Relaxed structures from a DFT study of these cases:
- a single Cu adatom on TiN(111), with a full layer of F in the places of the next N
- a 2-atom Cu cluster on TiN(111), with a full layer of F in the places of the next N
- a 3-atom Cu cluster on TiN(111), with a full layer of F in the places of the next N
- a 4-atom Cu cluster on TiN(111), with a full layer of F in the places of the next N
- a 5-atom Cu cluster on TiN(111), with a full layer of F in the places of the next N
- a 6-atom Cu cluster on TiN(111), with a full layer of F in the places of the next N

They can include metastable forms and reference structures, such as a clean host or a free molecule. Learned potentials proposed many of the starting structures, and made any amorphous part.

A slab (Cu2F12N36O12Ti48), relaxed in r2SCAN+rVV10 with the first 48 atoms held:
110
Lattice="10.3475 0 0 -5.1737 8.9612 0 0 0 27.9" pbc="T T F"
O 1.725 0 2
O 6.898 0 2
O -0.862 1.494 2
O 4.311 1.494 2
O 1.725 2.987 2
O 6.898 2.987 2
O -0.862 4.481 2
O 4.311 4.481 2
O -3.449 5.974 2
O 1.725 5.974 2
O -0.862 7.468 2
O 4.311 7.468 2
Ti 3.449 0 2.95
Ti 8.623 0 2.95
Ti 0.862 1.494 2.95
Ti 6.036 1.494 2.95
Ti -1.725 2.987 2.95
Ti 3.449 2.987 2.95
Ti 0.862 4.481 2.95
Ti 6.036 4.481 2.95
Ti -1.725 5.974 2.95
Ti 3.449 5.974 2.95
Ti -4.312 7.468 2.95
Ti 0.862 7.468 2.95
N 0 0 4.17
N 5.174 0 4.17
N 2.587 1.494 4.17
N 7.761 1.494 4.17
N 0 2.987 4.17
N 5.174 2.987 4.17
N -2.587 4.481 4.17
N 2.587 4.481 4.17
N 0 5.974 4.17
N 5.174 5.974 4.17
N -2.587 7.468 4.17
N 2.587 7.468 4.17
Ti 1.725 0 5.389
Ti 6.898 0 5.389
Ti -0.862 1.494 5.389
Ti 4.311 1.494 5.389
Ti 1.725 2.987 5.389
Ti 6.898 2.987 5.389
Ti -0.862 4.481 5.389
Ti 4.311 4.481 5.389
Ti -3.449 5.974 5.389
Ti 1.725 5.974 5.389
Ti -0.862 7.468 5.389
Ti 4.311 7.468 5.389
N 8.622 0.002 6.623
N 0.862 1.494 6.632
N 6.038 1.494 6.623
N 3.449 2.99 6.623
N 8.622 2.985 6.625
N 0.865 4.481 6.623
N 6.036 4.48 6.633
N -1.726 5.978 6.624
N 3.448 5.972 6.625
N -4.308 7.468 6.623
N 0.862 7.468 6.633
N -1.727 8.958 6.625
Ti 5.17 0.009 7.873
Ti 2.596 1.494 7.873
Ti 7.76 1.492 7.869
Ti -0.004 2.996 7.877
Ti 5.169 2.978 7.876
Ti -2.578 4.484 7.874
Ti 2.586 4.479 7.869
Ti -0.006 5.966 7.873
Ti 5.171 5.984 7.873
Ti -2.588 7.466 7.875
Ti 2.597 7.469 7.877
Ti 5.169 8.952 7.873
N 4.315 1.5 9.036
N -0.859 4.476 9.037
N 4.305 7.468 9.037
N 6.905 0.01 9.096
N 9.475 1.494 9.097
N 1.73 2.997 9.096
N 6.903 2.978 9.097
N 4.301 4.48 9.097
N -3.442 5.987 9.105
N 1.73 5.966 9.097
N -0.876 7.467 9.105
N -3.443 8.95 9.104
Ti 3.484 0.061 10.169
Ti 0.864 1.495 10.17
Ti 5.992 1.49 10.177
Ti 3.468 2.947 10.177
Ti -1.704 3.028 10.176
Ti 0.819 4.481 10.177
Ti 6.037 4.484 10.17
Ti -1.691 5.914 10.171
Ti 3.474 6.012 10.176
Ti 0.863 7.471 10.171
Ti 5.967 7.467 10.17
Ti 3.472 8.924 10.177
F 0.01 0.013 11.442
F 2.572 1.491 11.444
F 7.761 1.493 11.369
F 0.008 2.973 11.437
F 5.181 3.001 11.434
F 2.588 4.48 11.369
F 7.743 4.48 11.443
F 0.012 5.988 11.439
F 5.183 5.963 11.444
F -2.592 7.474 11.417
F 2.572 7.468 11.436
F 0.007 8.949 11.443
Cu -2.324 7.278 13.426
Cu -1.968 7.018 15.559

A slab (Cu2F12N36O12Ti48), relaxed in r2SCAN+rVV10 with the first 48 atoms held:
110
Lattice="10.3475 0 0 -5.1737 8.9612 0 0 0 27.9" pbc="T T F"
O 1.725 0 2
O 6.898 0 2
O -0.862 1.494 2
O 4.311 1.494 2
O 1.725 2.987 2
O 6.898 2.987 2
O -0.862 4.481 2
O 4.311 4.481 2
O -3.449 5.974 2
O 1.725 5.974 2
O -0.862 7.468 2
O 4.311 7.468 2
Ti 3.449 0 2.95
Ti 8.623 0 2.95
Ti 0.862 1.494 2.95
Ti 6.036 1.494 2.95
Ti -1.725 2.987 2.95
Ti 3.449 2.987 2.95
Ti 0.862 4.481 2.95
Ti 6.036 4.481 2.95
Ti -1.725 5.974 2.95
Ti 3.449 5.974 2.95
Ti -4.312 7.468 2.95
Ti 0.862 7.468 2.95
N 0 0 4.17
N 5.174 0 4.17
N 2.587 1.494 4.17
N 7.761 1.494 4.17
N 0 2.987 4.17
N 5.174 2.987 4.17
N -2.587 4.481 4.17
N 2.587 4.481 4.17
N 0 5.974 4.17
N 5.174 5.974 4.17
N -2.587 7.468 4.17
N 2.587 7.468 4.17
Ti 1.725 0 5.389
Ti 6.898 0 5.389
Ti -0.862 1.494 5.389
Ti 4.311 1.494 5.389
Ti 1.725 2.987 5.389
Ti 6.898 2.987 5.389
Ti -0.862 4.481 5.389
Ti 4.311 4.481 5.389
Ti -3.449 5.974 5.389
Ti 1.725 5.974 5.389
Ti -0.862 7.468 5.389
Ti 4.311 7.468 5.389
N 8.621 0.004 6.624
N 0.863 1.494 6.632
N 6.04 1.494 6.624
N 3.448 2.99 6.624
N 8.621 2.985 6.624
N 0.865 4.481 6.624
N 6.036 4.481 6.632
N -1.726 5.977 6.624
N 3.448 5.972 6.623
N -4.309 7.468 6.624
N 0.862 7.468 6.632
N -1.726 8.959 6.623
Ti 5.169 0.009 7.874
Ti 2.598 1.493 7.873
Ti 7.762 1.496 7.872
Ti -0.007 2.995 7.874
Ti 5.17 2.979 7.873
Ti -2.577 4.479 7.874
Ti 2.588 4.483 7.871
Ti -0.005 5.966 7.872
Ti 5.168 5.983 7.873
Ti -2.585 7.47 7.871
Ti 2.597 7.468 7.874
Ti 5.168 8.954 7.873
N 4.305 1.493 9.037
N -0.859 4.486 9.037
N 4.314 7.462 9.037
N 6.905 0.011 9.106
N 9.472 1.495 9.101
N 1.73 2.996 9.098
N 6.906 2.977 9.102
N 4.301 4.482 9.094
N -3.444 5.983 9.098
N 1.73 5.966 9.095
N -0.872 7.469 9.094
N -3.443 8.953 9.094
Ti 3.471 0.038 10.176
Ti 0.861 1.49 10.17
Ti 5.969 1.498 10.169
Ti -1.691 3.044 10.168
Ti 3.476 2.951 10.177
Ti 0.817 4.485 10.177
Ti 6.032 4.479 10.17
Ti -1.697 5.938 10.177
Ti 3.472 6.011 10.176
Ti 0.859 7.463 10.17
Ti 5.99 7.472 10.177
Ti 3.487 8.906 10.169
F 0.007 0.015 11.444
F 2.572 1.495 11.434
F 7.761 1.494 11.417
F 0.008 2.975 11.438
F 5.183 3 11.444
F 2.587 4.481 11.369
F 7.746 4.481 11.437
F 0.009 5.989 11.442
F 5.183 5.962 11.436
F -2.587 7.468 11.369
F 2.573 7.471 11.437
F 0.01 8.95 11.438
Cu 7.778 1.495 13.455
Cu 7.801 1.497 15.633

A slab (Cu2F12N36O12Ti48), relaxed in RPBE with the first 48 atoms held:
110
Lattice="10.3475 0 0 -5.1737 8.9612 0 0 0 27.9" pbc="T T F"
O 1.725 0 2
O 6.898 0 2
O -0.862 1.494 2
O 4.311 1.494 2
O 1.725 2.987 2
O 6.898 2.987 2
O -0.862 4.481 2
O 4.311 4.481 2
O -3.449 5.974 2
O 1.725 5.974 2
O -0.862 7.468 2
O 4.311 7.468 2
Ti 3.449 0 2.95
Ti 8.623 0 2.95
Ti 0.862 1.494 2.95
Ti 6.036 1.494 2.95
Ti -1.725 2.987 2.95
Ti 3.449 2.987 2.95
Ti 0.862 4.481 2.95
Ti 6.036 4.481 2.95
Ti -1.725 5.974 2.95
Ti 3.449 5.974 2.95
Ti -4.312 7.468 2.95
Ti 0.862 7.468 2.95
N 0 0 4.17
N 5.174 0 4.17
N 2.587 1.494 4.17
N 7.761 1.494 4.17
N 0 2.987 4.17
N 5.174 2.987 4.17
N -2.587 4.481 4.17
N 2.587 4.481 4.17
N 0 5.974 4.17
N 5.174 5.974 4.17
N -2.587 7.468 4.17
N 2.587 7.468 4.17
Ti 1.725 0 5.389
Ti 6.898 0 5.389
Ti -0.862 1.494 5.389
Ti 4.311 1.494 5.389
Ti 1.725 2.987 5.389
Ti 6.898 2.987 5.389
Ti -0.862 4.481 5.389
Ti 4.311 4.481 5.389
Ti -3.449 5.974 5.389
Ti 1.725 5.974 5.389
Ti -0.862 7.468 5.389
Ti 4.311 7.468 5.389
N 3.449 0 6.658
N 8.622 0 6.659
N 0.863 1.494 6.659
N 6.036 1.493 6.66
N -1.725 2.987 6.658
N 3.449 2.987 6.66
N 0.862 4.48 6.66
N 6.036 4.481 6.659
N -1.725 5.974 6.659
N 3.449 5.974 6.659
N -4.311 7.467 6.66
N 0.863 7.468 6.659
Ti 0 0.001 7.925
Ti 2.587 1.492 7.925
Ti 7.762 1.495 7.925
Ti -0.002 2.986 7.925
Ti 5.174 2.988 7.924
Ti -2.586 4.479 7.925
Ti 2.589 4.482 7.925
Ti 0 5.976 7.924
Ti 5.172 5.973 7.925
Ti -2.585 7.469 7.925
Ti 2.587 7.466 7.926
Ti -0.002 8.96 7.925
N 1.727 0.001 9.158
N -0.863 1.494 9.154
N 4.31 1.492 9.16
N 1.725 2.986 9.165
N 6.9 2.988 9.158
N -0.863 4.479 9.16
N 4.312 4.482 9.154
N -3.449 5.973 9.165
N 1.726 5.975 9.159
N -0.863 7.469 9.154
N 4.31 7.467 9.161
N 1.725 8.96 9.165
Ti 8.63 0.005 10.269
Ti 0.856 1.488 10.268
Ti 6.034 1.498 10.269
Ti 3.457 2.991 10.268
Ti 8.624 2.982 10.269
Ti 0.861 4.486 10.268
Ti 6.029 4.475 10.268
Ti -1.717 5.979 10.268
Ti 3.45 5.969 10.269
Ti -4.312 7.474 10.268
Ti 0.855 7.463 10.27
Ti -1.723 8.956 10.271
F 5.173 0.002 11.573
F 10.346 -0.001 11.58
F 2.588 1.496 11.566
F 7.758 1.493 11.576
F 0.003 2.988 11.575
F 5.174 2.987 11.584
F -2.587 4.482 11.569
F 2.586 4.477 11.579
F 0.001 5.971 11.583
F 5.176 5.974 11.574
F -2.587 7.465 11.569
F 2.586 7.468 11.568
Cu 2.644 0.927 15.331
Cu -2.683 7.656 15.564

A slab (Cu2F12N36O12Ti48), relaxed in PBEsol with the first 48 atoms held:
110
Lattice="10.3475 0 0 -5.1737 8.9612 0 0 0 27.9" pbc="T T F"
O 1.725 0 2
O 6.898 0 2
O -0.862 1.494 2
O 4.311 1.494 2
O 1.725 2.987 2
O 6.898 2.987 2
O -0.862 4.481 2
O 4.311 4.481 2
O -3.449 5.974 2
O 1.725 5.974 2
O -0.862 7.468 2
O 4.311 7.468 2
Ti 3.449 0 2.95
Ti 8.623 0 2.95
Ti 0.862 1.494 2.95
Ti 6.036 1.494 2.95
Ti -1.725 2.987 2.95
Ti 3.449 2.987 2.95
Ti 0.862 4.481 2.95
Ti 6.036 4.481 2.95
Ti -1.725 5.974 2.95
Ti 3.449 5.974 2.95
Ti -4.312 7.468 2.95
Ti 0.862 7.468 2.95
N 0 0 4.17
N 5.174 0 4.17
N 2.587 1.494 4.17
N 7.761 1.494 4.17
N 0 2.987 4.17
N 5.174 2.987 4.17
N -2.587 4.481 4.17
N 2.587 4.481 4.17
N 0 5.974 4.17
N 5.174 5.974 4.17
N -2.587 7.468 4.17
N 2.587 7.468 4.17
Ti 1.725 0 5.389
Ti 6.898 0 5.389
Ti -0.862 1.494 5.389
Ti 4.311 1.494 5.389
Ti 1.725 2.987 5.389
Ti 6.898 2.987 5.389
Ti -0.862 4.481 5.389
Ti 4.311 4.481 5.389
Ti -3.449 5.974 5.389
Ti 1.725 5.974 5.389
Ti -0.862 7.468 5.389
Ti 4.311 7.468 5.389
N 3.449 0 6.613
N 8.623 0 6.613
N 0.864 1.494 6.613
N 6.035 1.493 6.613
N -1.724 2.987 6.611
N 3.448 2.986 6.613
N 0.862 4.481 6.613
N 6.036 4.481 6.612
N -1.725 5.975 6.613
N 3.449 5.975 6.611
N -4.311 7.468 6.613
N 0.862 7.469 6.612
Ti 7.763 1.495 7.849
Ti -0.002 2.987 7.848
Ti 5.174 2.988 7.849
Ti -2.587 4.479 7.849
Ti 2.588 4.483 7.849
Ti 0 5.976 7.849
Ti 5.172 5.973 7.848
Ti 2.588 7.467 7.848
Ti 0.001 0.001 7.851
Ti 5.171 -0.001 7.852
Ti 2.588 1.491 7.852
Ti -2.585 7.471 7.852
N -0.862 1.495 9.046
N 6.9 2.988 9.048
N -0.863 4.479 9.048
N 4.312 4.483 9.043
N 1.726 5.975 9.048
N 4.311 7.467 9.049
N 1.727 0.001 9.055
N 6.897 0 9.054
N 4.309 1.491 9.055
N 1.725 2.986 9.054
N -3.449 5.973 9.054
N -0.863 7.47 9.051
Ti 8.628 0.004 10.124
Ti 0.855 1.49 10.126
Ti 6.037 1.499 10.125
Ti 3.456 2.995 10.121
Ti 8.624 2.983 10.123
Ti 0.86 4.485 10.123
Ti 6.03 4.476 10.123
Ti -1.718 5.974 10.122
Ti 3.45 5.972 10.123
Ti 0.859 7.462 10.125
Ti 6.032 7.471 10.126
Ti -1.722 8.957 10.136
F 5.193 0.002 11.372
F 2.584 1.522 11.382
F 7.762 1.494 11.378
F -0.001 2.991 11.377
F 5.171 2.988 11.389
F -2.587 4.48 11.375
F 2.587 4.481 11.38
F -0.001 5.97 11.386
F 5.173 5.972 11.378
F -2.594 7.441 11.387
F 2.59 7.467 11.372
F 5.17 8.96 11.382
Cu 3.385 1.08 14.104
Cu -2.018 7.874 14.232

A slab (Cu2F12N36O12Ti48), relaxed in RPBE with the first 48 atoms held:
110
Lattice="10.3475 0 0 -5.1737 8.9612 0 0 0 27.9" pbc="T T F"
O 1.725 0 2
O 6.898 0 2
O -0.862 1.494 2
O 4.311 1.494 2
O 1.725 2.987 2
O 6.898 2.987 2
O -0.862 4.481 2
O 4.311 4.481 2
O -3.449 5.974 2
O 1.725 5.974 2
O -0.862 7.468 2
O 4.311 7.468 2
Ti 3.449 0 2.95
Ti 8.623 0 2.95
Ti 0.862 1.494 2.95
Ti 6.036 1.494 2.95
Ti -1.725 2.987 2.95
Ti 3.449 2.987 2.95
Ti 0.862 4.481 2.95
Ti 6.036 4.481 2.95
Ti -1.725 5.974 2.95
Ti 3.449 5.974 2.95
Ti -4.312 7.468 2.95
Ti 0.862 7.468 2.95
N 0 0 4.17
N 5.174 0 4.17
N 2.587 1.494 4.17
N 7.761 1.494 4.17
N 0 2.987 4.17
N 5.174 2.987 4.17
N -2.587 4.481 4.17
N 2.587 4.481 4.17
N 0 5.974 4.17
N 5.174 5.974 4.17
N -2.587 7.468 4.17
N 2.587 7.468 4.17
Ti 1.725 0 5.389
Ti 6.898 0 5.389
Ti -0.862 1.494 5.389
Ti 4.311 1.494 5.389
Ti 1.725 2.987 5.389
Ti 6.898 2.987 5.389
Ti -0.862 4.481 5.389
Ti 4.311 4.481 5.389
Ti -3.449 5.974 5.389
Ti 1.725 5.974 5.389
Ti -0.862 7.468 5.389
Ti 4.311 7.468 5.389
N 8.622 0.002 6.658
N 0.862 1.494 6.667
N 6.038 1.494 6.658
N 3.448 2.989 6.658
N 8.622 2.985 6.658
N 0.865 4.481 6.658
N 6.036 4.48 6.667
N -1.726 5.977 6.658
N 3.448 5.972 6.658
N -4.308 7.468 6.658
N 0.863 7.468 6.667
N -1.726 8.958 6.658
Ti 5.168 0.008 7.923
Ti 2.596 1.493 7.923
Ti 7.761 1.493 7.924
Ti -0.005 2.997 7.924
Ti 5.168 2.978 7.924
Ti -2.577 4.482 7.923
Ti 2.587 4.48 7.924
Ti -0.006 5.967 7.924
Ti 5.17 5.983 7.923
Ti -2.587 7.468 7.927
Ti 2.598 7.468 7.924
Ti 5.17 8.952 7.923
N 4.312 1.494 9.114
N -0.862 4.48 9.114
N 4.311 7.468 9.114
N 6.903 0.008 9.174
N 9.476 1.494 9.175
N 1.73 2.996 9.174
N 6.903 2.979 9.174
N 4.302 4.481 9.174
N -3.444 5.984 9.18
N 1.73 5.966 9.174
N -0.873 7.468 9.18
N -3.444 8.952 9.18
Ti 3.478 0.05 10.272
Ti 0.862 1.497 10.269
Ti 5.99 1.493 10.274
Ti 3.472 2.947 10.274
Ti -1.701 3.028 10.274
Ti 0.816 4.481 10.274
Ti 6.036 4.479 10.269
Ti -1.697 5.925 10.272
Ti 3.473 6.015 10.274
Ti 0.865 7.468 10.27
Ti 5.979 7.467 10.272
Ti 3.472 8.921 10.274
F 7.761 1.493 11.521
F 2.587 4.481 11.521
F 0.008 0.011 11.594
F 2.575 1.492 11.596
F 0.007 2.975 11.593
F 5.181 2.999 11.593
F 7.748 4.482 11.596
F 0.005 5.986 11.595
F 5.181 5.964 11.596
F -2.588 7.469 11.598
F 2.574 7.468 11.594
F 0.005 8.95 11.596
Cu -2.592 7.472 13.952
Cu -2.603 7.476 16.194

A slab (Cu2F12N36O12Ti48), relaxed in PBEsol with the first 48 atoms held:
110
Lattice="10.3475 0 0 -5.1737 8.9612 0 0 0 27.9" pbc="T T F"
O 1.725 0 2
O 6.898 0 2
O -0.862 1.494 2
O 4.311 1.494 2
O 1.725 2.987 2
O 6.898 2.987 2
O -0.862 4.481 2
O 4.311 4.481 2
O -3.449 5.974 2
O 1.725 5.974 2
O -0.862 7.468 2
O 4.311 7.468 2
Ti 3.449 0 2.95
Ti 8.623 0 2.95
Ti 0.862 1.494 2.95
Ti 6.036 1.494 2.95
Ti -1.725 2.987 2.95
Ti 3.449 2.987 2.95
Ti 0.862 4.481 2.95
Ti 6.036 4.481 2.95
Ti -1.725 5.974 2.95
Ti 3.449 5.974 2.95
Ti -4.312 7.468 2.95
Ti 0.862 7.468 2.95
N 0 0 4.17
N 5.174 0 4.17
N 2.587 1.494 4.17
N 7.761 1.494 4.17
N 0 2.987 4.17
N 5.174 2.987 4.17
N -2.587 4.481 4.17
N 2.587 4.481 4.17
N 0 5.974 4.17
N 5.174 5.974 4.17
N -2.587 7.468 4.17
N 2.587 7.468 4.17
Ti 1.725 0 5.389
Ti 6.898 0 5.389
Ti -0.862 1.494 5.389
Ti 4.311 1.494 5.389
Ti 1.725 2.987 5.389
Ti 6.898 2.987 5.389
Ti -0.862 4.481 5.389
Ti 4.311 4.481 5.389
Ti -3.449 5.974 5.389
Ti 1.725 5.974 5.389
Ti -0.862 7.468 5.389
Ti 4.311 7.468 5.389
N 8.623 0 6.612
N 0.862 1.494 6.612
N 6.036 1.493 6.612
N -1.725 2.987 6.612
N 3.449 2.987 6.612
N 0.862 4.481 6.612
N 6.036 4.48 6.612
N -1.725 5.975 6.613
N 3.449 5.974 6.613
N -4.31 7.468 6.612
N 0.863 7.468 6.612
N -1.725 8.96 6.613
Ti 5.172 -0.001 7.848
Ti 2.588 1.492 7.848
Ti 7.761 1.494 7.848
Ti -2.586 4.481 7.849
Ti 2.587 4.481 7.848
Ti -0.002 5.974 7.849
Ti 5.174 5.975 7.848
Ti -5.174 8.96 7.848
Ti -0.002 2.99 7.851
Ti 5.172 2.984 7.851
Ti -2.586 7.469 7.856
Ti 2.59 7.467 7.85
N 4.312 1.494 9.043
N -0.862 4.48 9.043
N 4.31 7.468 9.043
N 6.898 0.001 9.051
N 9.484 1.493 9.052
N 1.725 2.988 9.051
N 6.898 2.986 9.052
N 4.31 4.48 9.052
N -3.448 5.976 9.057
N 1.724 5.973 9.052
N -0.865 7.467 9.059
N -3.449 8.958 9.058
Ti 3.459 0.02 10.121
Ti 0.863 1.495 10.125
Ti 6.033 1.493 10.125
Ti -1.723 2.99 10.125
Ti 3.45 2.984 10.125
Ti 0.859 4.479 10.125
Ti 6.036 4.481 10.125
Ti -1.715 5.954 10.121
Ti 3.451 5.977 10.125
Ti 0.863 7.468 10.125
Ti 6.013 7.466 10.121
Ti 3.449 8.957 10.125
F 0 0.001 11.378
F 5.174 -0.001 11.38
F 2.585 1.493 11.381
F 7.761 1.493 11.37
F 0.001 2.984 11.376
F 5.174 2.988 11.375
F 2.587 4.48 11.37
F 7.758 4.479 11.38
F 0.002 5.974 11.379
F 5.173 5.973 11.381
F -2.588 7.468 11.448
F 2.585 7.467 11.376
Cu -2.542 7.336 13.481
Cu -2.489 7.163 15.655

A slab (Cu3F12N36O12Ti48), relaxed in r2SCAN+rVV10 with the first 48 atoms held:
111
Lattice="10.3475 0 0 -5.1737 8.9612 0 0 0 27.9" pbc="T T F"
O 1.725 0 2
O 6.898 0 2
O -0.862 1.494 2
O 4.311 1.494 2
O 1.725 2.987 2
O 6.898 2.987 2
O -0.862 4.481 2
O 4.311 4.481 2
O -3.449 5.974 2
O 1.725 5.974 2
O -0.862 7.468 2
O 4.311 7.468 2
Ti 3.449 0 2.95
Ti 8.623 0 2.95
Ti 0.862 1.494 2.95
Ti 6.036 1.494 2.95
Ti -1.725 2.987 2.95
Ti 3.449 2.987 2.95
Ti 0.862 4.481 2.95
Ti 6.036 4.481 2.95
Ti -1.725 5.974 2.95
Ti 3.449 5.974 2.95
Ti -4.312 7.468 2.95
Ti 0.862 7.468 2.95
N 0 0 4.17
N 5.174 0 4.17
N 2.587 1.494 4.17
N 7.761 1.494 4.17
N 0 2.987 4.17
N 5.174 2.987 4.17
N -2.587 4.481 4.17
N 2.587 4.481 4.17
N 0 5.974 4.17
N 5.174 5.974 4.17
N -2.587 7.468 4.17
N 2.587 7.468 4.17
Ti 1.725 0 5.389
Ti 6.898 0 5.389
Ti -0.862 1.494 5.389
Ti 4.311 1.494 5.389
Ti 1.725 2.987 5.389
Ti 6.898 2.987 5.389
Ti -0.862 4.481 5.389
Ti 4.311 4.481 5.389
Ti -3.449 5.974 5.389
Ti 1.725 5.974 5.389
Ti -0.862 7.468 5.389
Ti 4.311 7.468 5.389
N 3.447 0.004 6.624
N 0.866 1.494 6.624
N 6.037 1.495 6.635
N -1.726 2.991 6.624
N 3.448 2.986 6.623
N 0.863 4.482 6.635
N 6.041 4.481 6.624
N -1.725 5.972 6.622
N 3.448 5.979 6.624
N -4.311 7.469 6.635
N 0.866 7.469 6.624
N 3.448 8.96 6.623
Ti 10.34 0.011 7.872
Ti 2.588 1.498 7.867
Ti 7.775 1.492 7.87
Ti -0.005 2.977 7.87
Ti 5.167 2.998 7.871
Ti -2.584 4.483 7.869
Ti 2.6 4.479 7.871
Ti -0.008 5.986 7.87
Ti 5.168 5.964 7.868
Ti -2.573 7.467 7.87
Ti 2.589 7.472 7.868
Ti -0.006 8.951 7.87
N -0.862 1.494 9.014
N 4.311 4.48 9.02
N -0.863 7.468 9.02
N 1.728 0.015 9.114
N 4.287 1.496 9.099
N 1.729 2.975 9.11
N 6.91 2.998 9.114
N -0.875 4.478 9.11
N -3.435 5.954 9.098
N 1.737 5.995 9.105
N 4.298 7.474 9.109
N 1.736 8.953 9.11
Ti 8.654 0.055 10.175
Ti 0.799 1.499 10.176
Ti 6.012 1.49 10.16
Ti -1.689 2.935 10.177
Ti 3.479 3.048 10.179
Ti 0.871 4.497 10.162
Ti 5.966 4.486 10.181
Ti 3.495 5.92 10.181
Ti -1.686 6.03 10.179
Ti 6.044 7.444 10.159
Ti 0.792 7.478 10.181
Ti -1.688 8.904 10.181
F 2.573 1.496 11.378
F -2.578 4.47 11.378
F 2.595 7.482 11.378
F 5.188 0.027 11.48
F 7.651 1.498 11.535
F 5.187 2.966 11.468
F 2.562 4.488 11.469
F 0.019 5.956 11.47
F 5.191 6.001 11.482
F -2.613 7.469 11.468
F -5.116 8.87 11.521
F 0.057 3.085 11.559
Cu 8.16 1.372 13.629
Cu -0.208 2.515 13.571
Cu 10.136 0.235 13.695

A slab (Cu3F12N36O12Ti48), relaxed in r2SCAN+rVV10 with the first 48 atoms held:
111
Lattice="10.3475 0 0 -5.1737 8.9612 0 0 0 27.9" pbc="T T F"
O 1.725 0 2
O 6.898 0 2
O -0.862 1.494 2
O 4.311 1.494 2
O 1.725 2.987 2
O 6.898 2.987 2
O -0.862 4.481 2
O 4.311 4.481 2
O -3.449 5.974 2
O 1.725 5.974 2
O -0.862 7.468 2
O 4.311 7.468 2
Ti 3.449 0 2.95
Ti 8.623 0 2.95
Ti 0.862 1.494 2.95
Ti 6.036 1.494 2.95
Ti -1.725 2.987 2.95
Ti 3.449 2.987 2.95
Ti 0.862 4.481 2.95
Ti 6.036 4.481 2.95
Ti -1.725 5.974 2.95
Ti 3.449 5.974 2.95
Ti -4.312 7.468 2.95
Ti 0.862 7.468 2.95
N 0 0 4.17
N 5.174 0 4.17
N 2.587 1.494 4.17
N 7.761 1.494 4.17
N 0 2.987 4.17
N 5.174 2.987 4.17
N -2.587 4.481 4.17
N 2.587 4.481 4.17
N 0 5.974 4.17
N 5.174 5.974 4.17
N -2.587 7.468 4.17
N 2.587 7.468 4.17
Ti 1.725 0 5.389
Ti 6.898 0 5.389
Ti -0.862 1.494 5.389
Ti 4.311 1.494 5.389
Ti 1.725 2.987 5.389
Ti 6.898 2.987 5.389
Ti -0.862 4.481 5.389
Ti 4.311 4.481 5.389
Ti -3.449 5.974 5.389
Ti 1.725 5.974 5.389
Ti -0.862 7.468 5.389
Ti 4.311 7.468 5.389
N 3.445 0.002 6.622
N 0.867 1.497 6.623
N 6.037 1.494 6.635
N 3.448 2.983 6.622
N 8.621 2.985 6.624
N 0.863 4.481 6.634
N 6.036 4.48 6.627
N -1.725 5.972 6.623
N 3.448 5.981 6.623
N -4.311 7.466 6.633
N 0.869 7.465 6.625
N 3.443 8.959 6.622
Ti 10.337 0.013 7.842
Ti -2.586 4.478 7.845
Ti 2.604 4.483 7.85
Ti -0.011 8.946 7.842
Ti 2.588 1.493 7.876
Ti 7.766 1.492 7.885
Ti -0.008 2.988 7.881
Ti 5.165 2.993 7.884
Ti -0.006 5.981 7.88
Ti 5.165 5.966 7.883
Ti -2.58 7.464 7.879
Ti 2.592 7.47 7.887
N 9.477 1.493 9.009
N 4.314 4.487 9.02
N -0.861 7.458 9.017
N 1.748 0.008 9.107
N 4.297 1.506 9.097
N 1.718 2.963 9.11
N 6.901 2.989 9.116
N -0.878 4.473 9.099
N -3.449 5.973 9.112
N 1.719 5.999 9.113
N 4.292 7.46 9.096
N 1.759 8.956 9.117
Ti 8.701 0.044 10.204
Ti 0.77 1.46 10.183
Ti 6.018 1.475 10.179
Ti -1.688 2.932 10.182
Ti 3.469 3.07 10.174
Ti 0.868 4.479 10.171
Ti 5.978 4.482 10.176
Ti 3.464 5.908 10.182
Ti -1.683 6.001 10.165
Ti 0.793 7.499 10.189
Ti 6.004 7.493 10.167
Ti -1.651 8.92 10.154
F 2.586 1.501 11.372
F 7.761 4.477 11.374
F -2.606 7.456 11.449
F 2.591 7.48 11.379
F 7.734 1.476 11.461
F 0.023 2.995 11.467
F 5.173 2.955 11.464
F 2.559 4.48 11.478
F 0.013 5.977 11.464
F 5.185 6.006 11.462
F 5.124 0.032 11.674
F -4.932 8.947 11.713
Cu 1.61 0.022 13.217
Cu 3.968 0.093 13.307
Cu 2.719 0.124 15.185
